Relaxed surfaces of LiAl4Cu (I4/mmm)

Miller indices refer to the conventional cell with roughly a = 4.0 Å, c = 22.4 Å. A slab's termination, or an adsorbate's site, needn't be the most stable one. Unless it was free, the lattice is the bulk crystal's, which may come from another functional.

A (116) slab (40 Al, 10 Cu and 10 Li atoms), relaxed in r2SCAN:
60
Lattice="5.5913 0 0 0 14.264 0 0 0 23.477" pbc="T T F"
Li 2.796 4.361 6.925
Al 1.412 1.886 7.112
Al 4.179 1.886 7.112
Li 0 9.392 7.089
Al 0 4.333 7.178
Al 1.416 6.842 7.193
Al 4.175 6.842 7.193
Al 2.796 9.481 7.303
Al 1.4 11.924 7.34
Al 4.191 11.924 7.34
Cu 2.796 13.983 7.29
Cu 0 14.063 7.336
Al 1.391 0.283 9.405
Al 4.201 0.283 9.405
Al 2.796 2.748 9.417
Al 1.397 5.214 9.435
Al 4.195 5.214 9.435
Li 0 2.729 9.489
Al 0 7.737 9.478
Li 2.796 7.713 9.538
Cu 0 12.319 9.52
Al 1.388 10.195 9.585
Al 4.203 10.195 9.585
Cu 2.796 12.404 9.574
Al 0 1.104 11.701
Li 2.796 1.087 11.735
Al 1.398 3.579 11.739
Al 4.193 3.579 11.739
Li 0 6.072 11.742
Cu 2.796 10.664 11.7
Al 1.401 12.884 11.66
Al 4.191 12.884 11.66
Al 2.796 6.055 11.777
Al 1.395 8.538 11.817
Al 4.196 8.538 11.817
Cu 0 10.759 11.777
Cu 0 9.018 13.903
Al 1.407 11.228 13.892
Al 4.184 11.228 13.892
Li 0 13.71 13.939
Al 1.399 1.945 14.042
Al 4.192 1.945 14.042
Li 2.796 4.429 13.988
Cu 2.796 9.103 13.957
Al 2.796 13.685 13.999
Al 0 4.411 14.06
Al 1.405 6.875 14.072
Al 4.186 6.875 14.072
Cu 2.796 7.36 16.141
Al 1.395 9.498 16.137
Al 4.196 9.498 16.137
Cu 0 7.439 16.187
Al 0 11.942 16.174
Al 1.38 0.317 16.284
Al 4.212 0.317 16.284
Al 2.796 2.826 16.299
Al 1.383 5.272 16.365
Al 4.208 5.272 16.365
Li 2.796 12.03 16.388
Li 0 2.798 16.552

A (001) slab (8 Al, 2 Cu and 2 Li atoms), relaxed in r2SCAN with the first 4 atoms held:
12
Lattice="3.9537 0 0 0 3.9537 0 0 0 23.6347" pbc="T T F"
Cu 0 0 10.727
Cu 1.977 1.977 10.865
Al 1.977 0 12.471
Al 0 1.977 12.471
Li 0 0 6.818
Al 1.977 1.977 7.222
Al 1.977 0 9.115
Al 0 1.977 9.115
Al 0 0 14.541
Li 1.977 1.977 14.495
Al 1.977 0 16.56
Al 0 1.977 16.56

A (118) slab (48 Al, 12 Cu and 12 Li atoms), relaxed in r2SCAN with the first 28 atoms held:
72
Lattice="5.5913 0 0 2.7957 16.0677 0 0 0 25.7667" pbc="T T F"
Al 4.193 11.203 10.667
Al 6.989 11.203 10.667
Li 2.796 13.645 11.087
Al 5.591 13.643 11.085
Al 1.398 0.021 11.509
Al 4.193 0.021 11.509
Cu 2.796 2.147 11.622
Cu 5.591 2.246 11.719
Al 1.398 4.372 11.832
Al 4.193 4.372 11.832
Li 2.796 6.816 12.254
Al 5.591 6.818 12.256
Al 4.193 9.258 12.674
Al 6.989 9.258 12.674
Al 2.796 11.698 13.092
Li 5.591 11.7 13.094
Al 4.193 14.143 13.516
Al 6.989 14.143 13.516
Cu 5.591 0.201 13.63
Cu 2.796 0.301 13.726
Al 1.398 2.427 13.84
Al 4.193 2.427 13.84
Al 2.796 4.872 14.264
Li 5.591 4.87 14.262
Al 1.398 7.312 14.682
Al 4.193 7.312 14.682
Li 2.796 9.754 15.102
Al 5.591 9.752 15.1
Li 5.591 1.741 7.019
Al 2.796 2.11 7.173
Al 1.373 4.301 7.507
Al 4.218 4.301 7.507
Cu 2.796 6.331 7.61
Cu 5.591 6.375 7.697
Al 4.184 8.433 7.828
Al 6.998 8.433 7.828
Li 2.796 10.836 8.05
Al 5.591 10.764 8.274
Al 4.192 13.179 8.674
Al 6.991 13.179 8.674
Li 5.591 15.674 8.813
Al 2.796 15.624 9.152
Al 1.378 2.006 9.491
Al 4.214 2.006 9.491
Cu 5.591 4.116 9.693
Cu 2.796 4.169 9.715
Al 1.396 6.347 9.822
Al 4.195 6.347 9.822
Al 2.796 8.786 10.249
Li 5.591 8.757 10.305
Al 4.184 12.173 15.501
Al 6.998 12.173 15.501
Cu 5.591 14.313 15.62
Cu 2.796 14.388 15.692
Al 1.392 0.426 15.863
Al 4.199 0.426 15.863
Al 5.591 2.847 16.212
Li 2.796 2.89 16.182
Al 1.401 5.347 16.761
Al 4.19 5.347 16.761
Al 2.796 7.808 17.076
Li 5.591 7.771 17.325
Al 4.21 10.237 17.528
Al 6.972 10.237 17.528
Cu 2.796 12.337 17.613
Cu 5.591 12.405 17.679
Al 4.202 14.458 17.887
Al 6.981 14.458 17.887
Al 2.796 0.799 18.215
Li 5.591 0.818 18.429
Al 1.394 3.305 18.586
Al 4.197 3.305 18.586

A (114) slab (40 Al, 10 Cu and 10 Li atoms), relaxed in r2SCAN with the first 23 atoms held:
60
Lattice="5.5913 0 0 2.7957 12.8212 0 0 0 26.3533" pbc="T T F"
Cu 2.796 5.254 10.874
Al 1.398 3.075 11.371
Al 4.193 3.075 11.371
Li 2.796 0.622 11.736
Al 5.591 0.619 11.735
Al 4.193 10.992 12.102
Al 6.989 10.992 12.102
Li 2.796 8.542 12.467
Al 5.591 8.544 12.469
Al 1.398 6.089 12.832
Al 4.193 6.089 12.832
Cu 2.796 3.91 13.329
Cu 5.591 4.034 13.39
Al 1.398 1.855 13.887
Al 4.193 1.855 13.887
Li 2.796 12.224 14.252
Al 5.591 12.221 14.25
Al 4.193 9.773 14.617
Al 6.989 9.773 14.617
Al 2.796 7.325 14.984
Li 5.591 7.323 14.983
Al 1.398 4.87 15.348
Al 4.193 4.87 15.348
Al 1.388 0.425 7.113
Al 4.198 0.423 7.114
Li 2.793 10.806 7.316
Al 5.586 10.861 7.53
Al 4.177 8.454 7.827
Al 7 8.452 7.826
Cu 2.792 6.361 8.375
Cu 5.588 6.434 8.404
Al 1.41 4.337 8.802
Al 4.175 4.337 8.802
Al 2.792 1.904 9.028
Li 5.589 1.871 9.169
Al 4.199 12.159 9.592
Al 6.982 12.155 9.592
Al 2.794 9.726 9.974
Li 5.59 9.715 10.05
Al 4.202 7.304 10.343
Al 6.975 7.302 10.342
Cu 5.59 5.121 10.846
Cu 5.594 2.722 15.819
Cu 2.797 2.832 15.844
Al 1.41 0.658 16.357
Al 4.188 0.659 16.359
Li 5.595 11.049 16.651
Al 2.8 11.025 16.752
Al 4.222 8.585 17.22
Al 6.967 8.58 17.221
Al 5.599 6.018 17.464
Li 2.801 6.125 17.668
Al 1.394 3.635 17.905
Al 4.207 3.632 17.901
Cu 2.798 1.55 18.283
Cu 5.597 1.6 18.333
Al 4.184 12.329 18.857
Al 7.005 12.329 18.857
Al 5.595 10.019 19.176
Li 2.799 9.846 19.454

A (118) slab (96 Al, 24 Cu and 24 Li atoms), relaxed in r2SCAN:
144
Lattice="5.5913 0 0 0 32.1354 0 0 0 26.1849" pbc="T T F"
Al 1.405 1.223 7.101
Al 4.187 1.223 7.101
Li 2.796 3.689 7.379
Li 0 19.756 7.448
Al 0 3.7 7.588
Al 2.796 20.14 7.598
Al 1.37 22.325 7.95
Al 4.221 22.325 7.95
Al 1.387 6.077 8.004
Al 4.204 6.077 8.004
Cu 2.796 24.367 7.981
Cu 0 24.411 8.068
Al 1.403 26.467 8.147
Al 4.188 26.467 8.147
Cu 0 8.108 8.245
Cu 2.796 8.163 8.303
Li 2.796 28.898 8.281
Al 1.384 10.245 8.383
Al 4.208 10.245 8.383
Li 0 12.675 8.5
Al 0 28.82 8.525
Al 2.796 12.611 8.763
Al 1.395 31.276 8.868
Al 4.196 31.276 8.868
Al 1.386 15.051 9.082
Al 4.205 15.051 9.082
Li 2.796 17.574 9.18
Li 0 1.583 9.512
Al 2.796 1.631 9.494
Al 0 17.515 9.559
Al 1.377 19.98 9.917
Al 4.214 19.98 9.917
Al 1.402 4.028 9.958
Al 4.189 4.028 9.958
Cu 0 22.08 10.136
Cu 2.796 22.131 10.15
Cu 2.796 6.122 10.215
Al 1.4 24.318 10.194
Al 4.192 24.318 10.194
Cu 0 6.198 10.291
Al 1.408 8.327 10.428
Al 4.183 8.327 10.428
Li 0 26.748 10.599
Al 2.796 26.768 10.565
Al 0 10.745 10.801
Li 2.796 10.715 10.87
Al 1.397 29.209 10.895
Al 4.195 29.209 10.895
Al 1.402 13.157 11.137
Al 4.189 13.157 11.137
Al 0 31.657 11.322
Li 2.796 31.657 11.349
Al 2.796 15.597 11.473
Li 0 15.552 11.556
Al 1.398 1.995 11.864
Al 4.193 1.995 11.864
Al 1.409 17.999 11.892
Al 4.182 17.999 11.892
Cu 0 4.125 12.116
Cu 2.796 20.133 12.072
Cu 0 20.224 12.143
Cu 2.796 4.224 12.215
Al 1.41 22.367 12.274
Al 4.182 22.367 12.274
Al 1.395 6.347 12.417
Al 4.197 6.347 12.417
Al 0 24.807 12.593
Li 2.796 24.8 12.635
Al 2.796 8.783 12.842
Li 0 8.771 12.87
Al 1.395 27.259 12.956
Al 4.196 27.259 12.956
Al 1.395 11.216 13.229
Al 4.196 11.216 13.229
Li 0 29.704 13.315
Al 2.796 29.691 13.343
Li 2.796 13.675 13.55
Al 0 13.668 13.592
Al 1.395 32.128 13.768
Al 4.197 32.128 13.768
Al 1.41 16.108 13.911
Al 4.182 16.108 13.911
Cu 2.796 2.116 13.97
Cu 0 18.251 14.042
Cu 0 2.215 14.069
Cu 2.796 18.342 14.113
Al 1.398 4.344 14.321
Al 4.193 4.344 14.321
Al 1.409 20.475 14.293
Al 4.182 20.475 14.293
Li 0 22.922 14.629
Al 2.796 22.877 14.711
Li 2.796 6.817 14.836
Al 0 6.818 14.862
Al 1.402 25.317 15.048
Al 4.189 25.317 15.048
Al 1.397 9.266 15.289
Al 4.195 9.266 15.289
Li 2.796 27.759 15.315
Al 0 27.73 15.384
Li 0 11.727 15.586
Al 2.796 11.706 15.62
Al 1.408 30.147 15.757
Al 4.183 30.147 15.757
Cu 0 0.141 15.893
Cu 2.796 0.218 15.97
Al 1.4 14.156 15.991
Al 4.192 14.156 15.991
Cu 2.796 16.343 16.035
Cu 0 16.394 16.049
Al 1.402 2.311 16.227
Al 4.189 2.311 16.227
Al 1.377 18.494 16.268
Al 4.214 18.494 16.268
Al 0 20.96 16.626
Al 2.796 4.708 16.691
Li 0 4.756 16.672
Li 2.796 20.901 17.005
Al 1.386 23.424 17.103
Al 4.205 23.424 17.103
Al 1.395 7.198 17.317
Al 4.196 7.198 17.317
Al 2.796 25.863 17.422
Al 0 9.655 17.66
Li 0 25.799 17.685
Al 1.384 28.23 17.802
Al 4.208 28.23 17.802
Li 2.796 9.576 17.904
Cu 2.796 30.311 17.882
Cu 0 30.367 17.939
Al 1.403 12.007 18.038
Al 4.188 12.007 18.038
Cu 0 14.064 18.117
Al 1.387 0.263 18.18
Al 4.204 0.263 18.18
Cu 2.796 14.107 18.204
Al 1.37 16.149 18.235
Al 4.221 16.149 18.235
Al 0 2.64 18.596
Al 2.796 18.335 18.587
Li 0 18.719 18.737
Li 2.796 2.65 18.806
Al 1.405 5.116 19.084
Al 4.187 5.116 19.084
